Relaxed surfaces of SbAs (P63mc)

Miller indices refer to the conventional cell with roughly a = 3.8 Å, c = 11.2 Å. A slab's termination, or an adsorbate's site, needn't be the most stable one. Unless it was free, the lattice is the bulk crystal's, which may come from another functional.

A (0001) slab (2 As and 2 Sb atoms), relaxed in r2SCAN with the first 2 atoms held:
4
Lattice="3.8397 0 0 -1.9199 3.3253 0 0 0 21.7858" pbc="T T F"
Sb 0 2.217 8.629
As 0 2.217 13.157
As 1.92 1.108 7.143
Sb 1.92 1.108 14.641
